Relaxed structures: Ag2P2O7

Shear strain was applied to Ag2P2O7 between [001] and [010]. The strain is the decrease of the right angle between them, in hundredths of a radian. Indices refer to the conventional cell of the ordered crystal (C2/m). Only the atoms relaxed in the strained cells.

Ag2P2O7 (C2/m), relaxed in r2SCAN+D4:
{"group": "C2/m", "cell": {"a": 7.17, "b": 8.936, "c": 4.508, "beta": 107.93}, "sites": [["Ag", "4g", 0, 0.3038, 0], ["O", "2c", 0, 0, 0.5], ["O", "4i", 0.1349, 0.5, 0.2653], ["O", "8j", 0.2099, 0.1423, 0.2435], ["P", "4i", 0.199, 0, 0.4177]]}

Ag2P2O7 (C2/m), relaxed in HSE06:
{"group": "C2/m", "cell": {"a": 7.344, "b": 8.963, "c": 4.652, "beta": 110.68}, "sites": [["Ag", "4g", 0, 0.3046, 0], ["O", "2c", 0, 0, 0.5], ["O", "4i", 0.1374, 0.5, 0.2564], ["O", "8j", 0.2026, 0.1413, 0.2553], ["P", "4i", 0.1932, 0, 0.4232]]}

Ag2P2O7 (C2/m), relaxed in HISS:
{"group": "C2/m", "cell": {"a": 7.249, "b": 8.915, "c": 4.607, "beta": 110.31}, "sites": [["Ag", "4g", 0, 0.3046, 0], ["O", "2c", 0, 0, 0.5], ["O", "4i", 0.1362, 0.5, 0.2558], ["O", "8j", 0.2039, 0.1413, 0.2541], ["P", "4i", 0.1948, 0, 0.4228]]}

Ag2P2O7 (C2/m), +1.12% shear strain between [001] and [010], relaxed in r2SCAN:
{"group": "P-1", "cell": {"a": 4.547, "b": 5.743, "c": 5.763, "alpha": 102.37, "beta": 101.91, "gamma": 100.93}, "sites": [["Ag", "2i", 0.001, 0.6958, 0.3039], ["O", "1d", 0.5, 0, 0], ["O", "2i", 0.2445, 0.3515, 0.0664], ["O", "2i", 0.2463, 0.0667, 0.3491], ["O", "2i", 0.2647, 0.6358, 0.6354], ["P", "2i", 0.4186, 0.1979, 0.1979]]}

Ag2P2O7 (C2/m), +1.12% shear strain between [001] and [010], relaxed in PBEsol:
{"group": "P-1", "cell": {"a": 4.574, "b": 5.737, "c": 5.757, "alpha": 101.66, "beta": 102.39, "gamma": 101.42}, "sites": [["Ag", "2i", 0.0014, 0.6954, 0.3039], ["O", "1d", 0.5, 0, 0], ["O", "2i", 0.2446, 0.3518, 0.0633], ["O", "2i", 0.2461, 0.0634, 0.3491], ["O", "2i", 0.2636, 0.6345, 0.6341], ["P", "2i", 0.4184, 0.1967, 0.1968]]}

Ag2P2O7 (C2/m), +1.12% shear strain between [001] and [010], relaxed in r2SCAN+D4:
{"group": "P-1", "cell": {"a": 4.509, "b": 5.719, "c": 5.739, "alpha": 102.52, "beta": 101.6, "gamma": 100.62}, "sites": [["Ag", "2i", 0.0009, 0.6962, 0.3037], ["O", "1d", 0.5, 0, 0], ["O", "2i", 0.2426, 0.3535, 0.0674], ["O", "2i", 0.2443, 0.0678, 0.3511], ["O", "2i", 0.2653, 0.6351, 0.6348], ["P", "2i", 0.4177, 0.199, 0.1991]]}

Ag2P2O7 (C2/m), +1.12% shear strain between [001] and [010], relaxed in HSE06:
{"group": "P-1", "cell": {"a": 4.654, "b": 5.783, "c": 5.805, "alpha": 101.32, "beta": 103.43, "gamma": 102.46}, "sites": [["Ag", "2i", 0.0014, 0.695, 0.3041], ["O", "1d", 0.5, 0, 0], ["O", "2i", 0.2547, 0.3453, 0.0613], ["O", "2i", 0.2562, 0.0612, 0.3424], ["O", "2i", 0.2564, 0.6377, 0.6372], ["P", "2i", 0.4233, 0.1932, 0.1931]]}

Ag2P2O7 (C2/m), +2.25% shear strain between [001] and [010], relaxed in r2SCAN:
{"group": "P-1", "cell": {"a": 4.547, "b": 5.733, "c": 5.773, "alpha": 102.37, "beta": 102.4, "gamma": 100.43}, "sites": [["Ag", "2i", 0.0021, 0.6957, 0.3038], ["O", "1d", 0.5, 0, 0], ["O", "2i", 0.2435, 0.3527, 0.0662], ["O", "2i", 0.2472, 0.0669, 0.3479], ["O", "2i", 0.2648, 0.636, 0.6353], ["P", "2i", 0.4186, 0.1978, 0.1979]]}

Ag2P2O7 (C2/m), +2.25% shear strain between [001] and [010], relaxed in PBEsol:
{"group": "P-1", "cell": {"a": 4.574, "b": 5.726, "c": 5.768, "alpha": 101.66, "beta": 102.88, "gamma": 100.93}, "sites": [["Ag", "2i", 0.0028, 0.695, 0.3036], ["O", "1d", 0.5, 0, 0], ["O", "2i", 0.2438, 0.3531, 0.0632], ["O", "2i", 0.2469, 0.0634, 0.3478], ["O", "2i", 0.2636, 0.6347, 0.6339], ["P", "2i", 0.4184, 0.1966, 0.1968]]}

Ag2P2O7 (C2/m), +2.25% shear strain between [001] and [010], relaxed in r2SCAN+D4:
{"group": "P-1", "cell": {"a": 4.509, "b": 5.709, "c": 5.749, "alpha": 102.52, "beta": 102.09, "gamma": 100.12}, "sites": [["Ag", "2i", 0.0018, 0.6961, 0.3037], ["O", "1d", 0.5, 0, 0], ["O", "2i", 0.2417, 0.3546, 0.0672], ["O", "2i", 0.2452, 0.068, 0.3499], ["O", "2i", 0.2653, 0.6353, 0.6346], ["P", "2i", 0.4177, 0.199, 0.1991]]}

Ag2P2O7 (C2/m), +2.25% shear strain between [001] and [010], relaxed in HSE06:
{"group": "P-1", "cell": {"a": 4.654, "b": 5.772, "c": 5.816, "alpha": 101.33, "beta": 103.92, "gamma": 101.97}, "sites": [["Ag", "2i", 0.0028, 0.6946, 0.3037], ["O", "1d", 0.5, 0, 0], ["O", "2i", 0.2539, 0.3468, 0.0613], ["O", "2i", 0.2564, 0.6379, 0.637], ["O", "2i", 0.2569, 0.0612, 0.341], ["P", "2i", 0.4233, 0.1933, 0.1931]]}

Ag2P2O7 (C2/m), +3.38% shear strain between [001] and [010], relaxed in r2SCAN:
{"group": "P-1", "cell": {"a": 4.547, "b": 5.723, "c": 5.784, "alpha": 102.37, "beta": 102.89, "gamma": 99.94}, "sites": [["Ag", "2i", 0.0031, 0.6956, 0.3036], ["O", "1d", 0.5, 0, 0], ["O", "2i", 0.2426, 0.3539, 0.0661], ["O", "2i", 0.248, 0.067, 0.3466], ["O", "2i", 0.2648, 0.6362, 0.6352], ["P", "2i", 0.4186, 0.1978, 0.1979]]}

Ag2P2O7 (C2/m), +3.38% shear strain between [001] and [010], relaxed in PBEsol:
{"group": "P-1", "cell": {"a": 4.574, "b": 5.716, "c": 5.778, "alpha": 101.66, "beta": 103.37, "gamma": 100.44}, "sites": [["Ag", "2i", 0.0041, 0.6946, 0.3032], ["O", "1d", 0.5, 0, 0], ["O", "2i", 0.243, 0.3544, 0.0632], ["O", "2i", 0.2476, 0.0634, 0.3464], ["O", "2i", 0.2637, 0.6349, 0.6338], ["P", "2i", 0.4184, 0.1965, 0.1968]]}

Ag2P2O7 (C2/m), +3.38% shear strain between [001] and [010], relaxed in r2SCAN+D4:
{"group": "P-1", "cell": {"a": 4.509, "b": 5.699, "c": 5.759, "alpha": 102.53, "beta": 102.59, "gamma": 99.63}, "sites": [["Ag", "2i", 0.0027, 0.6961, 0.3036], ["O", "1d", 0.5, 0, 0], ["O", "2i", 0.2407, 0.3558, 0.067], ["O", "2i", 0.246, 0.0682, 0.3488], ["O", "2i", 0.2654, 0.6355, 0.6345], ["P", "2i", 0.4177, 0.1989, 0.1991]]}

Ag2P2O7 (C2/m), +3.38% shear strain between [001] and [010], relaxed in HSE06:
{"group": "P-1", "cell": {"a": 4.654, "b": 5.762, "c": 5.827, "alpha": 101.33, "beta": 104.4, "gamma": 101.48}, "sites": [["Ag", "2i", 0.0041, 0.6942, 0.3033], ["O", "1d", 0.5, 0, 0], ["O", "2i", 0.2532, 0.3483, 0.0614], ["O", "2i", 0.2564, 0.6382, 0.6369], ["O", "2i", 0.2577, 0.0612, 0.3395], ["P", "2i", 0.4233, 0.1933, 0.193]]}

Ag2P2O7 (C2/m), +3.38% shear strain between [001] and [010], relaxed in HISS:
{"group": "P-1", "cell": {"a": 4.606, "b": 5.714, "c": 5.778, "alpha": 101.8, "beta": 104.11, "gamma": 101.17}, "sites": [["Ag", "2i", 0.0037, 0.6941, 0.3033], ["O", "1d", 0.5, 0, 0], ["O", "2i", 0.2516, 0.3495, 0.0628], ["O", "2i", 0.2558, 0.637, 0.6356], ["O", "2i", 0.2563, 0.0625, 0.3409], ["P", "2i", 0.4228, 0.1949, 0.1948]]}
